Relaxed surfaces of TiV2C (Cmcm)

Miller indices refer to the conventional cell with roughly a = 3.1 Å, b = 8.8 Å, c = 6.9 Å. A slab's termination, or an adsorbate's site, needn't be the most stable one. Unless it was free, the lattice is the bulk crystal's, which may come from another functional.

A (021) slab with H added as an adsorbate (C12HTi12V24), relaxed in r2SCAN with the first 24 atoms held:
49
Lattice="6.1362 0 0 1.5341 8.1169 0 0 0 24.6566" pbc="T T F"
Ti 3.068 0.168 6.207
Ti 6.136 0.168 6.207
V 3.068 5.82 6.443
V 6.136 5.82 6.443
V 1.534 2.254 6.859
V 4.602 2.254 6.859
C 1.534 4.595 6.857
C 4.602 4.595 6.857
V 3.068 3.735 7.924
V 6.136 3.735 7.924
C 3.068 1.504 8.232
C 6.136 1.504 8.232
V 3.068 8.101 8.249
V 6.136 8.101 8.249
Ti 1.534 5.865 8.726
Ti 4.602 5.865 8.726
Ti 1.534 2.447 9.803
Ti 4.602 2.447 9.803
V 3.068 0.217 10.132
V 6.136 0.217 10.132
C 3.068 6.818 10.238
C 6.136 6.818 10.238
V 3.068 4.525 10.577
V 6.136 4.525 10.577
V 1.536 6.088 11.58
V 4.601 6.087 11.581
C 1.535 3.801 11.922
C 4.601 3.801 11.921
V 3.068 2.282 12.026
V 6.136 2.282 12.02
Ti 1.533 0.056 12.349
Ti 4.604 0.051 12.348
Ti 6.137 4.757 13.432
Ti 3.067 4.746 13.451
C 3.068 0.993 13.922
C 6.136 0.994 13.922
V 1.54 2.517 13.901
V 4.596 2.515 13.901
V 1.553 6.881 14.228
V 4.584 6.877 14.223
V 1.534 0.241 15.303
V 4.602 0.243 15.289
C 3.069 6 15.303
C 6.137 6.081 15.258
V 1.475 4.83 15.756
V 4.662 4.827 15.752
Ti 3.068 2.294 15.933
Ti 6.136 2.376 15.902
H 6.137 4.098 16.803

A (021) slab with H added as an adsorbate (C12HTi12V24), relaxed in r2SCAN with the first 24 atoms held:
49
Lattice="6.1362 0 0 1.5341 8.1169 0 0 0 24.6566" pbc="T T F"
Ti 3.068 0.168 6.207
Ti 6.136 0.168 6.207
V 3.068 5.82 6.443
V 6.136 5.82 6.443
V 1.534 2.254 6.859
V 4.602 2.254 6.859
C 1.534 4.595 6.857
C 4.602 4.595 6.857
V 3.068 3.735 7.924
V 6.136 3.735 7.924
C 3.068 1.504 8.232
C 6.136 1.504 8.232
V 3.068 8.101 8.249
V 6.136 8.101 8.249
Ti 1.534 5.865 8.726
Ti 4.602 5.865 8.726
Ti 1.534 2.447 9.803
Ti 4.602 2.447 9.803
V 3.068 0.217 10.132
V 6.136 0.217 10.132
C 3.068 6.818 10.238
C 6.136 6.818 10.238
V 3.068 4.525 10.577
V 6.136 4.525 10.577
V 1.534 6.088 11.583
V 4.602 6.088 11.58
C 1.534 3.801 11.924
C 4.602 3.796 11.922
V 3.069 2.279 12.019
V 6.136 2.278 12.017
Ti 1.536 0.044 12.351
Ti 4.601 0.05 12.354
Ti 3.064 4.75 13.438
Ti 6.14 4.749 13.438
C 3.07 0.999 13.93
C 6.134 1.002 13.93
V 1.533 2.512 13.877
V 4.603 2.518 13.904
V 1.532 6.894 14.231
V 4.604 6.887 14.238
V 1.535 0.247 15.299
V 4.601 0.257 15.306
C 3.057 6.024 15.3
C 6.147 6.018 15.297
V 4.602 4.8 15.708
V 1.534 4.791 15.761
Ti 3.036 2.402 15.938
Ti 6.169 2.399 15.938
H 1.533 3.372 16.913
